Relaxed surfaces of IrRuY2NaH12 (R3m)

Miller indices refer to the conventional cell with roughly a = 4.9 Å, c = 24.0 Å. A slab's termination, or an adsorbate's site, needn't be the most stable one. Unless it was free, the lattice is the bulk crystal's, which may come from another functional.

A (01-15) slab (48 H, 4 Ir, 4 Na, 4 Ru and 8 Y atoms), relaxed in r2SCAN with the first 26 atoms held:
68
Lattice="4.9009 0 0 2.4504 10.6832 0 0 0 28.7107" pbc="T T F"
Ru 2.45 6.214 12.008
Y 4.901 4.485 12.369
H 2.45 4.557 12.359
H 3.702 9.861 12.42
H 6.099 9.861 12.42
H 2.45 1.034 13.185
H 3.657 6.481 13.174
H 6.144 6.481 13.174
Ir 4.901 10.101 13.555
H 1.178 3.098 14.011
H 3.723 3.098 14.011
Y 2.45 8.444 13.978
H 4.901 8.487 13.975
Na 2.45 5.02 14.729
H 3.734 10.379 14.7
H 6.068 10.379 14.7
H 4.901 5.055 14.788
Ru 4.901 3.403 15.189
Y 2.45 1.675 15.549
H 4.901 1.747 15.54
H 3.649 7.051 15.6
H 6.153 7.051 15.6
H 1.207 3.671 16.355
H 3.694 3.671 16.355
H 2.45 8.907 16.365
Ir 2.45 7.291 16.735
H 3.721 8.721 7.709
H 6.081 8.721 7.709
Na 4.901 0.132 8.135
H 4.901 10.658 8.444
Ru 4.901 9.01 8.897
H 4.901 7.328 9.193
H 1.137 2.09 9.297
H 3.764 2.09 9.297
Y 2.45 7.578 9.286
H 3.673 9.355 10.032
H 6.129 9.355 10.032
H 4.901 3.856 10.091
Ir 4.901 2.253 10.496
Y 2.45 0.691 10.68
H 4.901 0.606 10.804
H 3.599 5.912 10.815
H 6.202 5.912 10.815
Na 4.901 7.85 11.542
H 1.196 2.535 11.632
H 3.705 2.535 11.632
H 2.45 7.879 11.628
Y 4.901 5.59 17.132
H 2.45 5.672 17.106
H 1.299 0.262 17.26
H 3.602 0.262 17.26
Na 4.901 2.207 17.863
H 3.632 7.562 17.888
H 6.169 7.562 17.888
H 2.45 2.141 18.026
Ru 2.45 0.503 18.489
Y 2.45 9.601 18.479
H 1.207 4.201 18.754
H 3.694 4.201 18.754
H 4.901 9.528 18.874
H 4.901 5.958 19.626
H 1.252 0.738 19.672
H 3.649 0.738 19.672
Ir 4.901 4.342 19.919
Y 2.45 2.89 20.145
H 4.901 2.713 20.382
H 1.128 4.669 21.079
H 3.773 4.669 21.079

A (11-20) slab (60 H, 5 Ir, 5 Na, 5 Ru and 10 Y atoms), relaxed in r2SCAN:
85
Lattice="8.4911 0 0 -2.8287 8.0034 0 0 0 27.5158" pbc="T T F"
H 0.62 0.887 7.725
H 3.654 4.892 7.699
H 5.064 7.011 7.654
H 2.245 3.022 7.769
Na 2.794 6.928 8.619
H 7.13 0.875 8.792
H 4.316 2.966 8.886
H 1.558 4.967 8.897
H -1.435 7 8.876
Ir 5.655 7.922 8.901
Ru 2.95 3.994 8.963
Y 5.54 5.045 9.021
Y 2.567 1.208 9.135
H 4.919 1.001 10.029
H 0.701 7.089 10.044
H 0.576 0.937 10.101
H 6.417 3.022 10.099
H -0.746 4.93 10.122
H 4.925 6.972 10.084
H 2.137 3.098 10.172
H 3.589 5.046 10.151
H 2.787 7.046 11.221
Ru 4.25 0.032 11.258
Y 7.06 0.978 11.253
H -0.075 3.033 11.307
Ir 7.065 3.981 11.305
Y 1.409 5.024 11.271
H 5.726 4.988 11.34
H 2.845 0.992 11.36
Na 4.232 2.998 11.379
H 0.711 7.061 12.448
H 4.938 0.978 12.49
H 6.43 3.024 12.512
H -0.736 4.929 12.475
H 0.618 0.975 12.595
H 2.129 3.058 12.59
H 3.552 5.024 12.559
H 4.961 7.042 12.56
Ir 8.435 0.005 13.758
Y 2.775 1.016 13.758
H 7.092 0.985 13.758
H 4.246 3.035 13.758
Ru 2.865 4.036 13.758
H 1.468 4.984 13.758
Y 5.675 5.026 13.758
Na 2.749 7.004 13.758
H -1.511 7.069 13.758
H 0.618 0.975 14.921
H 2.129 3.058 14.925
H 4.938 0.978 15.026
H 6.43 3.024 15.004
H -0.736 4.929 15.041
H 3.552 5.024 14.957
H 4.961 7.042 14.955
H 0.711 7.061 15.068
Na 4.232 2.998 16.137
H 2.845 0.992 16.156
H -0.075 3.033 16.209
Ir 7.065 3.981 16.211
Y 1.409 5.024 16.245
H 5.726 4.988 16.176
Ru 4.25 0.032 16.258
Y 7.06 0.978 16.263
H 2.787 7.046 16.295
H 2.137 3.098 17.344
H 0.576 0.937 17.415
H 6.417 3.022 17.417
H -0.746 4.93 17.393
H 3.589 5.046 17.365
H 4.925 6.972 17.432
H 4.919 1.001 17.486
H 0.701 7.089 17.472
Y 2.567 1.208 18.381
Y 5.54 5.045 18.495
H 4.316 2.966 18.629
Ru 2.95 3.994 18.553
H 1.558 4.967 18.619
H -1.435 7 18.64
Ir 5.655 7.922 18.615
H 7.13 0.875 18.724
Na 2.794 6.928 18.897
H 2.245 3.022 19.747
H 0.62 0.887 19.791
H 3.654 4.892 19.816
H 5.064 7.011 19.862

A (0001) slab (24 H, 2 Ir, 2 Na, 2 Ru and 4 Y atoms), relaxed in r2SCAN with the first 17 atoms held:
34
Lattice="4.9009 0 0 -2.4504 4.2443 0 0 0 29.2656" pbc="T T F"
H 0 1.446 11.713
Y 2.45 1.415 11.682
H -1.198 3.521 11.713
H 1.198 3.521 11.713
Ir 0 2.83 12.644
H -1.167 2.156 13.61
H 1.167 2.156 13.61
H 0 4.177 13.61
H 1.178 0.68 15.703
H 3.723 0.68 15.703
Y 0 2.83 15.656
H 2.45 2.885 15.703
Ru 0 0 16.712
Na 2.45 1.415 17.619
H 0 1.394 17.685
H -1.243 3.547 17.685
H 1.243 3.547 17.685
H 2.45 0.038 7.563
H 1.258 2.103 7.563
H 3.643 2.103 7.563
Y 0 0 7.782
Ru 2.45 1.415 8.564
H 1.256 0.725 9.573
H 3.645 0.725 9.573
H 2.45 2.794 9.573
Na 0 2.83 9.662
H -1.159 2.16 19.81
H 1.159 2.16 19.81
H 0 4.168 19.81
Y 0 0 19.876
Ir 2.45 1.415 20.579
H 1.376 0.794 21.651
H 3.525 0.794 21.651
H 2.45 2.656 21.651

A (01-18) slab (60 H, 5 Ir, 5 Na, 5 Ru and 10 Y atoms), relaxed in r2SCAN with the first 42 atoms held:
85
Lattice="4.9009 0 0 0 13.8633 0 0 0 29.8954" pbc="T T F"
H 1.283 10.391 12.442
H 3.618 10.391 12.442
H 1.243 3.482 12.514
H 3.657 3.482 12.514
H 1.198 6.945 12.555
H 3.702 6.945 12.555
H 1.178 13.86 12.552
H 3.723 13.86 12.552
Na 2.45 1.703 13.692
Y 2.45 5.207 13.747
Ir 0 6.918 13.715
H 0 8.576 13.725
Y 2.45 12.122 13.723
H 0 12.195 13.73
Ru 0 0.024 13.768
H 0 1.723 13.757
H 0 5.25 13.754
H 1.167 6.925 14.892
H 3.734 6.925 14.892
H 1.207 0.017 14.965
H 3.694 0.017 14.965
H 1.252 3.48 15.006
H 3.649 3.48 15.006
H 1.273 10.395 15.003
H 3.628 10.395 15.003
Na 0 12.101 16.143
Y 0 1.742 16.198
H 2.45 1.785 16.205
Ir 2.45 3.453 16.166
H 2.45 5.111 16.176
Y 0 8.657 16.174
H 2.45 8.73 16.181
Ru 2.45 10.422 16.219
H 2.45 12.122 16.208
H 1.283 3.46 17.343
H 3.618 3.46 17.343
H 1.243 10.415 17.416
H 3.657 10.415 17.416
H 1.198 0.015 17.457
H 3.702 0.015 17.457
H 1.178 6.93 17.454
H 3.723 6.93 17.454
H 1.185 6.9 7.681
H 3.716 6.9 7.681
Na 2.45 8.874 8.599
H 0 5.178 8.813
H 0 8.59 8.848
Ru 0 6.894 8.904
Y 2.45 5.468 8.972
H 1.277 3.378 10.074
H 3.624 3.378 10.074
H 1.217 6.98 10.096
H 3.684 6.98 10.096
H 1.293 10.515 10.076
H 3.608 10.515 10.076
H 2.45 8.725 11.194
Y 0 8.832 11.221
H 2.45 1.711 11.251
Ru 2.45 3.41 11.29
H 2.45 5.11 11.296
Na 0 5.226 11.26
Ir 2.45 10.399 11.267
H 2.45 12.055 11.28
Y 0 1.784 11.491
Y 2.45 5.331 18.416
Ir 0 0.015 18.597
H 0 1.677 18.598
Na 2.45 8.71 18.569
H 0 5.155 18.671
Ru 0 6.856 18.694
H 0 8.557 18.673
H 0 12.213 18.756
Y 2.45 12.285 18.774
H 1.117 0.113 19.808
H 3.783 0.113 19.808
H 1.19 6.803 19.904
H 3.711 6.803 19.904
H 1.247 10.39 19.898
H 3.654 10.39 19.898
Y 0 8.807 20.944
H 2.45 8.524 21.108
Ir 2.45 10.224 21.061
H 2.45 11.854 21.201
H 1.323 10.262 22.268
H 3.577 10.262 22.268
